Relaxed surfaces of GaAl7O12 (R-3)

Miller indices refer to the conventional cell with roughly a = 9.7 Å, c = 13.2 Å. A slab's termination, or an adsorbate's site, needn't be the most stable one. Unless it was free, the lattice is the bulk crystal's, which may come from another functional.

A (0001) slab (42 Al, 6 Ga and 72 O atoms), relaxed in r2SCAN:
120
Lattice="9.5756 0 0 -4.7878 8.2928 0 0 0 26.4954" pbc="T T F"
Ga 0 0 7.596
Al -2.386 4.148 7.698
Al 2.388 4.152 7.698
Al -0.002 8.285 7.698
O 0.838 1.531 7.81
O 5.584 1.477 7.836
O -1.522 2.698 7.804
O 3.274 2.718 7.836
O 0.702 4.112 7.823
O 5.505 4.098 7.836
O -1.577 5.629 7.823
O 3.212 5.626 7.804
O -3.881 6.802 7.81
O 0.876 6.844 7.823
O -1.69 8.262 7.804
O 3.044 8.253 7.81
Al 2.411 1.388 8.693
Al 7.168 1.394 8.693
Al 0 5.529 8.704
Al 4.785 5.511 8.693
Al -0.007 2.776 8.946
Al -2.38 6.91 8.946
Al 2.387 6.899 8.946
Al 4.788 2.764 8.964
O 1.707 0.097 9.948
O 8.638 1.429 9.948
O -0.781 4.23 9.938
O 1.515 5.502 9.938
O 4.019 6.766 9.948
O -0.734 6.854 9.938
O 6.44 0.095 9.978
O 3.889 1.388 9.972
O 1.65 2.668 9.978
O 6.429 2.674 9.972
O 4.045 4.23 9.972
O 6.273 5.53 9.978
Ga 0 0 10.794
Al 4.79 0.015 10.853
Al 2.406 4.137 10.853
Al 7.168 4.141 10.853
Al 2.405 1.387 11.31
Al 7.172 1.39 11.31
Al 4.786 5.516 11.31
Ga 0 5.529 11.358
O 3.322 0.001 12.146
O -1.662 2.877 12.146
O 3.127 5.415 12.146
O 8.088 0.026 12.19
O 0.767 1.276 12.19
O 5.52 1.277 12.16
O 3.134 2.874 12.16
O 0.957 4.105 12.184
O 5.71 4.142 12.16
O -1.711 5.412 12.184
O 5.509 6.991 12.19
O 0.755 7.069 12.184
Al -0.008 2.744 12.996
Al 4.788 2.764 13.002
Al -2.407 6.928 12.996
Al 2.416 6.913 12.996
Al 0 0 13.494
Al 4.796 0.02 13.5
Al 2.407 4.129 13.5
Al 7.16 4.144 13.5
O -0.732 1.487 14.335
O 4.021 1.488 14.306
O 6.276 2.738 14.306
O 1.466 2.764 14.349
O -0.755 3.988 14.312
O 4.066 4.066 14.306
O -3.127 5.642 14.349
O 1.711 5.645 14.312
O 3.866 6.915 14.335
O -0.957 6.952 14.312
O -3.134 8.183 14.335
O 1.662 8.18 14.349
Ga 0 5.529 15.137
Al 2.382 1.377 15.186
Al 7.192 1.375 15.186
Al 4.789 5.541 15.186
Al -0.002 2.749 15.643
Al -2.406 6.92 15.643
Al 2.408 6.916 15.643
Ga 4.788 2.764 15.702
O 3.138 0.097 16.518
O 7.935 0.09 16.523
O 5.725 1.335 16.548
O 0.898 1.376 16.523
O 3.081 2.667 16.548
O 7.923 2.669 16.518
O 5.557 4.291 16.548
O 3.303 5.527 16.518
O 5.53 6.827 16.523
O 0.734 4.203 16.557
O -1.515 5.555 16.557
O 0.781 6.827 16.557
Al 0 0 17.532
Al 2.38 4.147 17.549
Al -2.387 4.158 17.549
Al 0.007 8.281 17.549
Al 2.377 1.376 17.802
Al 7.196 1.37 17.802
Al 0 5.529 17.792
Al 4.791 5.546 17.802
O 1.513 0.046 18.66
O 6.31 0.066 18.691
O 3.95 1.234 18.685
O 8.779 1.288 18.66
O 1.69 2.795 18.691
O 6.532 2.804 18.685
O -0.876 4.213 18.672
O 3.881 4.255 18.685
O 1.577 5.428 18.672
O 6.363 5.431 18.691
O -0.702 6.945 18.672
O 4.071 6.959 18.66
Al 0.002 2.772 18.797
Al -2.388 6.905 18.797
Al 2.386 6.909 18.797
Ga 4.788 2.764 18.899

A (10-11) slab (28 Al, 4 Ga and 48 O atoms), relaxed in r2SCAN:
80
Lattice="7.0359 0 0 -0.5198 7.0167 0 0 0 26.6053" pbc="T T F"
O 4.036 1.743 7.011
O 4.82 6.271 6.996
O 1.597 2.841 7.06
O 0.293 5.213 7.061
Ga 5.752 1.006 7.344
Al 2.393 1.228 7.46
Al 1.958 4.534 7.464
Al 5.667 4.726 7.465
O 0.557 0.797 7.962
O 6.017 2.97 7.985
O 3.768 4.306 7.981
O 2.247 6.444 7.953
Al 0.669 2.632 8.732
Al 4.215 2.642 8.719
Al 0.441 6.15 8.73
Al 3.92 6.129 8.732
O 5.004 0.843 9.18
O 2.534 1.936 9.181
O 1.26 4.358 9.189
O 5.781 5.46 9.18
O 0.245 2.023 10.446
O 4.756 3.118 10.446
O 1.017 6.637 10.431
O 3.493 5.538 10.459
Al 2.069 1.354 10.844
Al 5.576 1.37 10.83
Al 5.313 4.846 10.844
Al 1.799 4.87 10.857
O -0.023 4.53 11.54
O 5.438 6.709 11.542
O 3.752 1.053 11.582
O 2.233 3.199 11.562
Al 3.666 6.386 12.246
Al 0.436 2.898 12.26
Al 3.92 2.884 12.257
Ga 0.116 6.419 12.298
O 1.255 1.171 12.629
O 5.768 2.22 12.562
O 4.503 4.615 12.611
O 2.001 5.675 12.626
O 3.475 2.307 13.979
O 0.973 3.367 13.994
O -0.292 5.762 14.043
O 4.222 6.811 13.976
Ga 5.361 1.563 14.307
Al 1.557 5.098 14.348
Al 5.04 5.084 14.345
Al 1.81 1.596 14.36
O 3.243 4.783 15.044
O 1.724 6.929 15.024
O 0.038 1.273 15.063
O 5.5 3.452 15.065
Al 3.678 3.112 15.748
Al 0.163 3.136 15.761
Al -0.099 6.613 15.775
Al 3.407 6.628 15.762
O 1.984 2.444 16.146
O 4.459 1.346 16.174
O 0.72 4.864 16.159
O 5.231 5.959 16.159
O 0.992 0.122 17.425
O 6.731 2.522 17.425
O 4.216 3.624 17.416
O 2.943 6.046 17.424
Al 5.035 1.832 17.875
Al 1.556 1.853 17.873
Al 1.261 5.341 17.887
Al 4.807 5.35 17.873
O 5.439 0.169 18.643
O 1.709 3.676 18.625
O 6.496 5.012 18.62
O 3.229 1.538 18.653
Al -0.19 3.256 19.141
Al 3.518 3.449 19.141
Al 3.084 6.754 19.145
Ga -0.275 6.976 19.261
O 5.184 2.769 19.544
O 3.88 5.141 19.545
O 0.657 1.711 19.609
O 1.44 6.239 19.595

A (12-32) slab (56 Al, 8 Ga and 96 O atoms), relaxed in r2SCAN:
160
Lattice="10.3113 0 0 0.7094 11.8614 0 0 0 25.0165" pbc="T T F"
O 7.154 9.876 6.422
O 6.653 6.625 6.529
O 1.727 6.699 6.607
O 2.129 9.701 6.582
Ga 6.87 8.274 7.07
O 8.246 4.175 7.317
O 3.145 4.152 7.384
Al 1.8 5.219 7.428
Al 1.999 8.192 7.382
O 0.749 3.755 7.468
Al 6.882 5.215 7.482
O 5.842 3.761 7.581
Al 1.854 11.004 7.697
Al 7 11.067 7.708
O 3.747 1.82 7.825
O 8.861 1.8 7.837
Al 2.116 2.559 7.785
Al 7.254 2.609 7.82
O 1.182 0.959 8.128
O 6.348 0.993 8.174
O 10.47 10.911 8.236
O 5.312 10.941 8.253
Al 4.362 3.473 8.526
Ga 9.56 3.506 8.503
O 5.826 8.242 8.703
O 0.752 8.233 8.751
O 3.388 7.778 8.884
Al 9.644 9.481 8.945
O 2.845 10.269 8.939
O 8.008 10.254 8.875
Al 4.474 0.748 9.016
Al 9.647 0.722 9.001
O 8.637 7.79 8.997
Al 4.478 9.534 8.964
O 1.462 5.87 9.17
O 6.666 5.88 9.209
Al 4.879 6.713 9.262
Al 10.056 6.712 9.291
O 2.361 3.001 9.579
O 7.481 3.083 9.612
O 4.17 5.101 9.668
O 9.278 5.131 9.717
O 10.198 2.335 10.042
O 5.009 2.363 10.016
Al 7.224 7.534 10.164
Al 2.031 7.554 10.207
O 3.1 0.417 10.262
O 8.278 0.408 10.279
Al 1.62 1.521 10.306
Al 6.796 1.541 10.258
Ga 2.314 4.664 10.409
Al 7.506 4.688 10.453
O 6.463 11.847 10.522
Al 7.865 10.645 10.605
O 1.263 11.836 10.563
O 9.677 9.821 10.733
Al 2.697 10.677 10.652
O 4.498 9.781 10.753
O 5.343 7.125 10.991
O 10.525 7.116 11.03
O 1.927 9.081 11.216
O 7.069 9.062 11.181
O 2.83 6.439 11.476
O 7.955 6.393 11.484
O 0.838 4.408 11.642
O 6.027 4.435 11.616
Al 10.124 11.515 11.645
Al 4.571 5.564 11.703
Al 9.71 5.555 11.714
Ga 5.013 11.539 11.691
Al 4.896 2.824 11.803
Al 10.043 2.806 11.823
O 3.474 3.998 11.947
O 8.599 3.984 11.912
O 6.659 2.046 12.038
Al 5.329 8.717 11.979
Al 10.473 8.743 11.982
O 1.544 2.01 12.086
O 3.106 11.122 12.449
O 8.304 11.056 12.403
O 4.136 1.337 12.613
O 9.333 1.271 12.568
O 10.895 10.383 12.931
Al 1.967 3.65 13.035
Al 7.111 3.676 13.037
O 5.78 10.347 12.978
O 3.84 8.409 13.105
O 8.965 8.395 13.069
Al 2.396 9.587 13.194
Al 7.543 9.57 13.214
Ga 7.427 0.854 13.325
Al 2.729 6.838 13.303
Al 7.869 6.829 13.313
Al 2.316 0.878 13.372
O 1.29 7.986 13.375
O 6.412 7.958 13.401
O 4.485 6 13.532
O 9.61 5.955 13.541
O 0.202 3.312 13.801
O 5.37 3.331 13.836
O 1.914 5.277 13.987
O 7.097 5.268 14.026
O 2.763 2.572 14.283
O 7.941 2.613 14.264
Al 4.575 1.749 14.411
Al 9.742 1.716 14.364
O 5.977 0.547 14.495
O 0.865 0.557 14.453
Al 4.934 7.705 14.563
Ga 10.125 7.729 14.607
O 3.452 0.124 14.738
Al 10.819 10.872 14.71
O 8.63 0.115 14.755
Al 10.409 4.839 14.809
Al 5.644 10.852 14.759
Al 5.216 4.859 14.853
O 7.431 10.031 15.001
O 2.241 10.058 14.975
O 3.162 7.262 15.299
O 8.269 7.292 15.349
O 4.958 9.311 15.405
O 10.079 9.392 15.438
Al 2.383 5.681 15.725
Al 7.56 5.68 15.754
O 0.666 6.523 15.847
O 5.774 6.513 15.808
O 3.802 4.603 16.02
Al 7.966 11.645 16.001
Al 2.793 11.672 16.016
O 4.432 2.139 16.141
O 9.595 2.124 16.077
Al 2.796 2.912 16.071
Al 7.961 2.859 16.052
O 9.051 4.615 16.133
O 1.376 4.16 16.265
O 6.614 4.151 16.314
Ga 2.879 8.887 16.514
Al 8.077 8.92 16.491
O 1.97 1.483 16.781
O 7.127 1.452 16.763
O 6.091 11.4 16.842
O 0.946 11.434 16.888
Al 5.185 9.784 17.197
Al 10.323 9.834 17.232
O 3.579 10.594 17.18
O 8.693 10.573 17.192
Al 5.439 1.327 17.308
Al 0.274 1.389 17.319
O 6.598 8.632 17.436
Al 5.558 7.178 17.535
O 1.379 8.638 17.549
Al 10.44 4.202 17.635
Al 10.64 7.174 17.589
O 9.294 8.241 17.632
O 4.193 8.219 17.7
Ga 5.569 4.119 17.946
O 10.311 2.692 18.434
O 0.401 5.694 18.409
O 5.786 5.768 18.487
O 5.286 2.517 18.594

A (3-2-12) slab (56 Al, 8 Ga and 96 O atoms), relaxed in r2SCAN:
160
Lattice="10.3113 0 0 -0.7094 11.8614 0 0 0 26.13" pbc="T T F"
O 9.363 2.904 7.1
O 3.985 11.839 7.126
O 9.121 11.803 7.116
O 4.181 2.993 7.223
Al 9.689 1.441 7.921
Al 4.547 1.482 7.922
Ga 9.466 4.446 7.928
O 5.672 5.533 7.886
O 0.532 5.595 7.859
Al 4.322 4.477 8.035
O 3.247 5.915 8.15
O 8.384 5.967 8.108
Al 3.727 10.524 8.231
Al 8.881 10.509 8.236
Al 4.649 7.097 8.341
Al 9.807 7.106 8.363
O 1.132 7.864 8.422
O 6.276 7.857 8.399
O 3.747 8.707 8.645
O 8.911 8.712 8.694
O 2.031 10.601 8.775
O 7.188 10.608 8.79
Al 1.748 6.218 9.071
Al 6.889 6.193 9.06
O 3.296 1.399 9.296
O 8.418 1.439 9.282
O 0.76 1.83 9.375
O 5.959 1.886 9.429
Al 1.904 0.125 9.498
Al 7.06 0.145 9.509
Al 7.083 8.94 9.53
O -0.44 11.235 9.477
O 4.716 11.252 9.483
Al 1.933 8.941 9.558
Ga 2.255 2.994 9.724
Al 7.443 2.965 9.821
O 4.111 3.826 9.789
O 9.212 3.784 9.816
O 4.982 6.547 10.138
O 1.515 4.626 10.213
O 6.705 4.562 10.234
O -0.236 6.601 10.161
O 7.621 7.322 10.5
O 2.429 7.291 10.572
Al 9.734 2.141 10.746
Al 4.58 2.152 10.746
Al 9.388 8.138 10.848
O 0.552 9.252 10.833
O 5.748 9.291 10.834
Ga 4.263 8.113 10.862
Al -0.241 4.986 10.99
Al 4.932 4.959 11.017
O 3.115 9.716 11.106
O 8.299 9.678 11.138
Al -0.605 10.864 11.192
Al 4.55 10.876 11.199
O 1.21 11.721 11.296
O 6.379 11.717 11.308
O 7.894 2.531 11.566
O 2.773 2.553 11.572
O 9.637 0.603 11.724
O 4.506 0.617 11.755
O 0.243 3.258 12.018
O 5.383 3.26 12.035
O 3.445 5.247 12.163
O 8.622 5.204 12.179
Al 1.667 9.991 12.198
Al 6.836 10.027 12.205
Al 1.995 4.108 12.27
Al 7.153 4.093 12.28
Ga 7.417 6.882 12.314
Al 2.307 6.852 12.36
Al 2.757 0.932 12.518
O 5.997 5.628 12.484
O 0.878 5.665 12.464
Al 7.906 0.925 12.55
O 9.298 7.656 12.633
O 4.103 7.643 12.698
O -0.123 10.366 12.968
O 4.994 10.417 12.987
O 1.581 8.377 13.143
O 6.698 8.428 13.162
O 2.471 11.151 13.432
O 7.587 11.138 13.497
O 1.286 1.304 13.647
Al 4.526 6 13.612
Al 9.689 6.008 13.58
O 6.406 1.267 13.666
Al 4.976 0.081 13.77
Ga 10.178 0.051 13.816
Al 0.131 2.84 13.85
Al 5.288 2.825 13.86
Al -0.262 8.767 13.925
Al 4.908 8.803 13.932
O 3.839 1.685 13.967
O 8.974 1.728 13.951
O 1.901 3.673 14.095
O 7.041 3.675 14.112
O 2.777 6.316 14.375
O 7.958 6.33 14.407
O 4.511 4.379 14.559
O 9.701 4.402 14.564
O 0.195 7.077 14.822
O 5.364 7.073 14.834
Al 2.024 7.918 14.931
Al 7.179 7.93 14.938
O 3.459 9.078 15.024
O 8.587 9.116 14.992
Al 7.525 1.947 15.14
Al 2.352 1.974 15.113
O 0.826 9.503 15.296
O 6.023 9.542 15.297
Ga 2.311 10.681 15.268
Al 7.497 10.656 15.283
Al 2.704 4.781 15.384
Al 7.861 4.791 15.384
O 4.146 11.503 15.558
O 9.265 11.472 15.63
O 5.769 2.307 15.917
O 0.579 2.37 15.896
O 7.52 0.331 15.969
O 2.301 0.386 15.992
O 3.173 3.106 16.341
O 8.383 3.148 16.314
Al -0.16 3.968 16.309
Ga 5.029 3.938 16.406
Al 0.224 6.788 16.622
Al 5.38 6.807 16.632
O 1.858 7.542 16.647
Al -0.509 9.854 16.6
Al 4.642 9.853 16.572
O 1.325 5.047 16.701
O 7.014 7.559 16.653
O 6.524 5.103 16.756
O 3.988 5.534 16.834
O 9.177 5.494 16.848
Al 0.395 0.74 17.07
Al 5.535 0.714 17.059
O 9.698 8.186 17.341
O 4.543 8.193 17.355
O 7.975 10.082 17.436
O 2.827 10.087 17.485
O 0.299 10.937 17.731
O 5.442 10.93 17.708
Al 1.925 11.697 17.789
Al 7.079 11.688 17.767
Al 2.847 8.27 17.899
Al 8.005 8.285 17.894
O 4.037 1.018 17.98
O 9.211 0.965 18.022
Al 2.962 2.455 18.095
O 1.612 1.399 18.244
Ga 8.129 2.486 18.202
Al 2.736 5.45 18.208
Al 7.906 5.491 18.209
O 6.752 1.338 18.271
O 3.103 3.939 18.907
O 8.232 4.029 19.03
O 2.59 6.955 19.004
O 7.765 6.991 19.014
